Relaxed point defects in KSn2Ge3 (C2/m)

Each is one defect in a periodic cell, named by the atoms that it adds and removes. Nearby atoms may have rearranged, and its site needn't be the most stable one. Unless it was free, the lattice is the bulk crystal's, which may come from another functional.

P in place of one K atom (Ge24K7PSn16), relaxed in r2SCAN:
48
Lattice="0 -9.6285 0 -11.495 0 0.0632 -8.7313 0 -11.6408" pbc="T T T"
Ge -17.394 -7.205 -11.095
Ge -11.676 -4.818 -11.08
Ge -17.394 -2.421 -11.094
Ge -11.664 -9.625 -11.049
Sn -9.031 -9.625 -10.336
Sn -14.868 -7.238 -10.17
Sn -9.138 -4.816 -10.173
Sn -14.872 -2.386 -10.152
Ge -7.927 -7.201 -9.71
Ge -7.937 -2.424 -9.726
Ge -13.713 -9.623 -9.569
Ge -13.698 -4.815 -9.577
P -17.469 -0.022 -8.357
K -11.096 -7.25 -8.251
K -17.015 -4.822 -8.292
K -11.128 -2.353 -8.285
Ge -7.182 -7.882 -7.484
Ge -7.247 -1.781 -7.47
Ge -13.588 -9.625 -7.077
Ge -13.477 -4.813 -7.085
Sn -8.711 -4.593 -6.398
Sn -8.769 -9.617 -6.161
Sn -14.472 -7.208 -6.193
Sn -14.474 -2.418 -6.202
Sn -5.715 -2.457 -5.367
Sn -5.714 -7.196 -5.344
Sn -11.383 -4.813 -5.288
Sn -11.525 -0.013 -5.245
Ge -6.792 -4.815 -4.499
Ge -12.441 -7.191 -4.392
Ge -12.453 -2.454 -4.387
Ge -6.642 -0.022 -4.423
K -9.057 -7.193 -3.259
K -3.318 -4.818 -3.245
K -9.06 -2.415 -3.217
K -3.292 -0.005 -3.234
Ge -6.57 -4.812 -1.995
Ge -12.33 -7.213 -1.907
Ge -12.329 -2.42 -1.902
Ge -6.55 -0.006 -1.941
Sn -11.137 0.001 -1.4
Sn -5.425 -7.227 -1.3
Sn -5.422 -2.403 -1.281
Sn -11.206 -4.819 -1.238
Ge -8.583 -9.626 -0.473
Ge -2.854 -7.233 -0.471
Ge -8.595 -4.816 -0.516
Ge -2.848 -2.397 -0.46

P in place of one Sn atom (Ge24K8PSn15), relaxed in r2SCAN:
48
Lattice="0 -9.6285 0 -11.495 0 0.0632 -8.7313 0 -11.6408" pbc="T T T"
Ge -17.388 -7.274 -11.085
Ge -11.603 -4.814 -11.081
Ge -17.388 -2.354 -11.085
Ge -11.451 0 -11.131
P -9.058 0 -10.309
Sn -14.79 -7.24 -10.199
Sn -14.79 -2.389 -10.199
Sn -9.054 -4.814 -10.117
Ge -8.032 -7.378 -9.772
Ge -8.032 -2.25 -9.772
Ge -13.643 -4.814 -9.585
Ge -13.543 0 -9.606
K -11.175 -7.252 -8.364
K -16.943 -4.814 -8.362
K -11.175 -2.377 -8.364
K -16.911 0 -8.356
Ge -7.818 -7.298 -7.252
Ge -7.818 -2.33 -7.252
Ge -13.521 -4.814 -7.078
Ge -13.525 0 -7.099
Sn -8.755 -4.814 -6.432
Sn -14.483 -7.222 -6.22
Sn -14.483 -2.407 -6.22
Sn -8.741 0 -6.203
Sn -5.774 -7.233 -5.408
Sn -5.774 -2.395 -5.408
Sn -11.458 -4.814 -5.291
Sn -11.499 0 -5.295
Ge -6.722 -4.814 -4.542
Ge -12.428 -7.226 -4.395
Ge -12.428 -2.403 -4.395
Ge -6.678 0 -4.448
K -3.31 -4.814 -3.251
K -9.058 -7.194 -3.209
K -9.058 -2.434 -3.209
K -3.291 0 -3.231
Ge -6.584 -4.814 -2.017
Ge -6.567 0 -1.957
Ge -12.316 -7.194 -1.891
Ge -12.316 -2.434 -1.891
Sn -5.412 -7.219 -1.336
Sn -5.412 -2.41 -1.336
Sn -11.169 -4.814 -1.214
Sn -11.237 0 -1.156
Ge -2.83 -7.19 -0.456
Ge -2.83 -2.439 -0.456
Ge -8.588 0 -0.479
Ge -8.572 -4.814 -0.446

P in place of one Ge atom (Ge23K8PSn16), relaxed in r2SCAN:
48
Lattice="0 -9.6285 0 -11.495 0 0.0632 -8.7313 0 -11.6408" pbc="T T T"
Ge -11.635 -4.818 -11.157
Ge -11.617 -9.613 -11.096
Ge -17.395 -7.213 -11.095
Ge -17.367 -2.411 -11.063
Sn -9.062 -4.812 -10.293
Sn -9.051 -9.626 -10.209
Sn -14.818 -7.205 -10.224
Sn -14.82 -2.407 -10.081
Ge -13.636 -9.587 -9.552
Ge -7.902 -7.199 -9.63
Ge -13.624 -4.837 -9.608
Ge -7.906 -2.426 -9.641
K -11.146 -7.208 -8.355
K -11.161 -2.416 -8.365
K -16.93 -9.611 -8.316
K -16.92 -4.83 -8.305
P -13.463 -9.551 -7.149
Ge -7.775 -7.204 -7.124
Ge -13.508 -4.864 -7.125
Ge -7.778 -2.426 -7.144
Sn -14.462 -2.384 -6.452
Sn -14.443 -7.246 -6.28
Sn -8.773 -0.004 -6.333
Sn -8.705 -4.811 -6.219
Sn -5.705 -2.378 -5.374
Sn -5.725 -7.256 -5.309
Sn -11.488 -4.81 -5.315
Sn -11.526 0 -5.303
Ge -12.508 -2.409 -4.49
Ge -6.746 -0.026 -4.471
Ge -12.447 -7.213 -4.416
Ge -6.632 -4.791 -4.449
K -9.029 -7.209 -3.203
K -3.31 -4.795 -3.245
K -9.05 -2.418 -3.217
K -3.328 -0.014 -3.25
Ge -12.338 -2.389 -1.975
Ge -6.589 -0.017 -1.966
Ge -12.314 -7.233 -1.924
Ge -6.546 -4.792 -1.94
Sn -5.411 -7.235 -1.362
Sn -11.159 -4.804 -1.364
Sn -11.169 -0.006 -1.294
Sn -5.426 -2.388 -1.242
Ge -2.838 -7.23 -0.483
Ge -8.584 -4.799 -0.457
Ge -2.825 -2.389 -0.47
Ge -8.59 -0.01 -0.438
